Relaxed structures from a DFT study of the aqueous equilibrium [PO3(OH)]²⁻ ⇌ [PO4]³⁻ + H⁺

They can include metastable forms and fragments. Learned potentials proposed many of the starting structures.

A dissolved species (4 O and 1 P atoms, charge -3, singlet), relaxed in B3LYP-D4 in a continuum of water:
5
pbc="F F F"
P 0 0 0
O 1.323 0.311 0.763
O 0.088 -1.42 -0.636
O -1.199 0.049 0.995
O -0.213 1.06 -1.122

A dissolved species with 12 outer waters (24 H, 16 O and 1 P atoms, charge -3, singlet), relaxed in B3LYP-D4 in a continuum of water:
41
pbc="F F F"
P -0.105 -0.067 -0.18
O 1.171 0.33 0.606
O 0.167 -1.36 -0.992
O -1.271 -0.32 0.814
O -0.498 1.083 -1.144
O 1.648 -3.175 0.389
H 2.449 -2.635 0.509
H 1.048 -2.556 -0.104
O 1.783 2.978 0.672
H 0.883 3.339 0.54
H 1.616 2.001 0.635
O 3.476 -0.889 0.193
H 4.176 -0.345 0.581
H 2.618 -0.395 0.366
O 0.994 0.458 3.3
H 0.429 -0.326 3.454
H 1.094 0.445 2.311
O -1.555 1.747 2.524
H -1.541 0.988 1.88
H -0.716 1.609 3.002
O -2.459 0.455 -2.867
H -1.725 0.718 -2.243
H -2.336 -0.507 -2.957
O -1.046 3.35 0.233
H -0.882 2.55 -0.335
H -1.267 2.949 1.101
O -3.679 -0.581 -0.365
H -3.529 -0.09 -1.195
H -2.808 -0.487 0.109
O 2.446 -1.148 -2.441
H 3.052 -1.047 -1.679
H 1.57 -1.269 -1.985
O -0.805 -1.758 3.016
H -1.619 -1.698 3.537
H -1.005 -1.262 2.17
O 1.496 1.491 -2.966
H 0.754 1.408 -2.314
H 1.943 0.621 -2.888
O -2.038 -2.438 -2.093
H -2.73 -2.099 -1.497
H -1.201 -2.068 -1.697

A dissolved species with 12 outer waters (24 H, 16 O and 1 P atoms, charge -3, singlet), relaxed in B3LYP-D4 in a continuum of water:
41
pbc="F F F"
P 0.1 0.327 -0.184
O 1.429 0.773 0.458
O 0.166 -1.195 -0.506
O -1.077 0.595 0.793
O -0.145 1.109 -1.504
O 0.495 -2.923 1.539
H -0.306 -2.803 2.095
H 0.352 -2.299 0.777
O -1.962 -2.352 -1.522
H -1.75 -3.268 -1.755
H -1.112 -1.955 -1.154
O -0.465 0.161 3.387
H -0.705 0.371 2.443
H 0.466 -0.137 3.305
O -3.067 -1.201 0.813
H -2.358 -0.497 0.786
H -2.857 -1.751 0.031
O -1.288 3.287 1.235
H -1.253 2.302 1.124
H -0.762 3.604 0.47
O 0.203 3.754 -1.153
H 1.161 3.702 -0.969
H -0.012 2.797 -1.332
O 2.566 -1.981 -1.412
H 1.675 -1.677 -1.086
H 3.191 -1.364 -1.003
O 2.883 2.624 -0.816
H 2.755 2.309 -1.733
H 2.362 1.951 -0.293
O 1.914 1.333 -3.198
H 1.126 1.212 -2.595
H 1.606 1.933 -3.893
O 2.098 -0.798 2.543
H 1.651 -1.634 2.286
H 1.913 -0.2 1.765
O -1.813 -2.267 3.061
H -1.357 -1.431 3.32
H -2.345 -1.99 2.277
O -2.021 0.011 -3.125
H -2.112 -0.878 -2.726
H -1.341 0.445 -2.545

A dissolved species with 12 outer waters (24 H, 16 O and 1 P atoms, charge -3, singlet), relaxed in B3LYP-D4 in a continuum of water:
41
pbc="F F F"
P 0.084 -0.024 0.231
O 1.618 -0.186 0.394
O -0.51 -1.292 -0.43
O -0.568 0.186 1.622
O -0.201 1.214 -0.665
O 0.072 -2.025 3.12
H 0.807 -2.371 2.571
H -0.206 -1.211 2.628
O 0.552 0.702 -3.213
H -0.172 0.067 -3.385
H 0.338 0.984 -2.282
O 2.781 1.723 1.888
H 2.387 0.996 1.332
H 2.031 1.997 2.449
O 1.12 3.439 0.075
H 0.618 2.633 -0.227
H 1.878 3.057 0.556
O 2.711 -0.744 -2.038
H 2.042 -0.293 -2.599
H 2.395 -0.525 -1.122
O -2.74 1.432 -1.393
H -1.771 1.413 -1.129
H -2.902 2.328 -1.723
O 1.202 -3.13 -1.384
H 1.859 -2.507 -1.756
H 0.523 -2.501 -1.017
O 0.051 2.533 2.772
H 0.21 3.094 1.992
H -0.197 1.654 2.371
O 2.248 -2.62 1.321
H 1.972 -3.118 0.527
H 2.076 -1.68 1.031
O -1.79 -0.946 -2.783
H -1.303 -1.116 -1.932
H -2.31 -0.15 -2.563
O -3.225 0.663 1.32
H -3.231 1.011 0.404
H -2.257 0.517 1.494
O -2.924 -2.101 0.518
H -3.246 -1.239 0.849
H -2.023 -1.865 0.175
